Relaxed crystal structures

C2N2S (Cmcm), relaxed in r2SCAN+D4:
{"group": "Cmcm", "cell": {"a": 8.789, "b": 7.25, "c": 5.967}, "sites": [["S", "4c", 0, 0.1497, 0.25], ["C", "8g", 0.1427, 0.3068, 0.25], ["N", "8g", 0.2453, 0.4066, 0.25]]}

S2O3Cl4 (P-1), relaxed in r2SCAN+D4:
{"group": "P-1", "cell": {"a": 9.245, "b": 5.846, "c": 8.06, "alpha": 95.38, "beta": 87.13, "gamma": 120.6}, "sites": [["S", "2i", 0.2436, 0.1923, 0.243], ["S", "2i", 0.2053, 0.8842, 0.8097], ["Cl", "2i", 0.4515, 0.192, 0.2996], ["Cl", "2i", 0.1873, 0.3203, 0.4636], ["Cl", "2i", 0.3248, 0.509, 0.1131], ["Cl", "2i", 0.0623, 0.46, 0.7861], ["O", "2i", 0.3, 0.9395, 0.9613], ["O", "2i", 1.0787, 0.9594, 0.8233], ["O", "2i", 0.3041, 0.9431, 0.6584]]}

S3O4Cl6 (C2), relaxed in r2SCAN+D4:
{"group": "C2", "cell": {"a": 12.233, "b": 6.693, "c": 7.093, "beta": 79.91}, "sites": [["S", "2a", 0, 0, 0], ["S", "4c", 0.1518, 0.2305, 0.6871], ["O", "4c", 0.102, 0.1344, 0.9699], ["O", "4c", 0.9971, 0.885, 0.827], ["Cl", "4c", 0.2945, 0.8023, 0.6127], ["Cl", "4c", 0.2968, 0.2967, 0.7669], ["Cl", "4c", 0.0628, 0.4811, 0.7492]]}

S3O4Br6 (C2), relaxed in r2SCAN+D4:
{"group": "C2", "cell": {"a": 12.783, "b": 6.512, "c": 8.102, "beta": 88.8}, "sites": [["S", "2a", 0, 0, 0], ["S", "4c", 0.1377, 0.2371, 0.7077], ["O", "4c", 0.0955, 0.1261, 0.9834], ["O", "4c", 0.9872, 0.8691, 0.8498], ["Br", "4c", 0.16, 0.2739, 0.4334], ["Br", "4c", 0.3, 0.276, 0.7887], ["Br", "4c", 0.0707, 0.5399, 0.7777]]}

S3O4Cl6 (C2), relaxed in r2SCAN+D4:
{"group": "C2", "cell": {"a": 12.485, "b": 6.423, "c": 9.854, "beta": 61.34}, "sites": [["S", "2a", 0, 0, 0], ["S", "4c", 0.2226, 0.2409, 0.7438], ["O", "4c", 0.1051, 0.1358, 0.9796], ["O", "4c", 0.0352, 0.8762, 0.8599], ["Cl", "4c", 0.3361, 0.3211, 0.5084], ["Cl", "4c", 0.3505, 0.2716, 0.81], ["Cl", "4c", 0.1338, 0.5137, 0.8068]]}
